Relaxed surfaces of KGdC2O6 (R-3)

Miller indices refer to the conventional cell with roughly a = 5.2 Å, c = 17.5 Å. A slab's termination, or an adsorbate's site, needn't be the most stable one. Unless it was free, the lattice is the bulk crystal's, which may come from another functional.

A (0001) slab (8 C, 4 Gd, 4 K and 24 O atoms, net moment 28 μB), relaxed in r2SCAN:
40
Lattice="5.2637 0 0 0 9.1169 0 0 0 27.5697" pbc="T T F"
K 5.236 8.923 8.288
O 4.48 2.036 9.339
O 2.463 8.95 9.276
O 1.298 2.794 9.362
C 0.041 3.029 9.425
C 2.571 7.676 9.497
O 4.856 4.211 9.567
O 1.517 6.96 9.567
O 3.739 7.167 9.588
Gd 2.699 1.671 10.711
Gd 5.189 5.981 10.904
O 1.034 0.823 12.032
O 4.107 0.445 12.063
O 3.11 3.397 12.14
C 0.046 9.115 12.091
C 2.574 4.567 12.18
O 1.294 4.681 12.199
O 3.318 5.611 12.2
O 0.264 7.859 12.212
K 2.656 7.819 13.725
K 5.24 2.817 13.844
O 2.368 2.778 15.358
O 4.577 5.026 15.369
O 1.338 5.955 15.371
C 0.058 6.069 15.39
O 4.786 7.239 15.429
O 1.598 0.697 15.538
O 3.789 1.074 15.507
C 2.586 1.521 15.479
Gd 2.706 4.656 16.665
Gd 5.197 8.966 16.859
O 4.157 3.469 17.982
O 1.115 3.676 18.003
O 3.04 6.426 18.003
C 0.061 2.96 18.073
C 2.591 7.607 18.145
O 1.334 7.842 18.207
O 3.416 8.601 18.231
O 0.169 1.686 18.294
K 2.659 1.714 19.282

A (0001) slab (4 C, 2 Gd, 2 K and 12 O atoms, net moment 14 μB), relaxed in r2SCAN with the first 6 atoms held:
20
Lattice="5.2637 0 0 -2.6318 4.5585 0 0 0 25.9023" pbc="T T F"
K 0 0 12.117
O -0.856 2.082 13.785
O 1.257 2.776 13.785
C 0 3.039 13.792
O -0.401 4.259 13.785
Gd 2.632 1.519 15.12
C 0 0 8.302
O -0.602 1.128 8.314
O 1.956 3.473 8.314
O -1.354 4.516 8.314
Gd 0 3.039 9.339
O 2.843 0.25 10.884
C 2.632 1.519 10.857
O 1.427 1.971 10.884
O 3.625 2.337 10.884
C 0 0 16.635
O 4.114 0.572 16.66
O 1.07 0.71 16.66
O 2.711 3.277 16.66
K 0 3.039 17.674

A (01-12) slab (6 C, 3 Gd, 3 K and 18 O atoms, net moment 21 μB), relaxed in r2SCAN:
30
Lattice="5.2637 0 0 0 6.7301 0 0 0 27.6049" pbc="T T F"
O 1.087 6.366 8.255
O 4.267 0.436 8.482
C 5.117 6.196 8.537
O 4.676 5.05 8.955
K 5.261 2.594 9.754
Gd 2.713 6.035 9.779
O 2.261 3.964 10.642
O 1.046 0.303 11.088
O 4.113 0.082 11.464
C 2.644 3.481 11.779
C 0.072 6.601 11.804
O 3.896 3.397 12.039
O 1.776 3.072 12.626
O 0.325 5.97 12.897
K 2.632 0.555 13.802
Gd 0 3.92 13.802
O 4.939 1.87 14.708
O 3.488 4.768 14.979
O 1.367 4.443 15.566
C 5.192 1.239 15.801
C 2.619 4.359 15.826
O 1.151 1.027 16.141
O 4.218 0.807 16.516
O 3.002 3.876 16.963
Gd 2.551 1.805 17.825
K 0.003 5.246 17.851
O 0.588 2.79 18.65
O 0.997 0.674 19.123
C 0.147 1.644 19.067
O 4.177 1.474 19.35
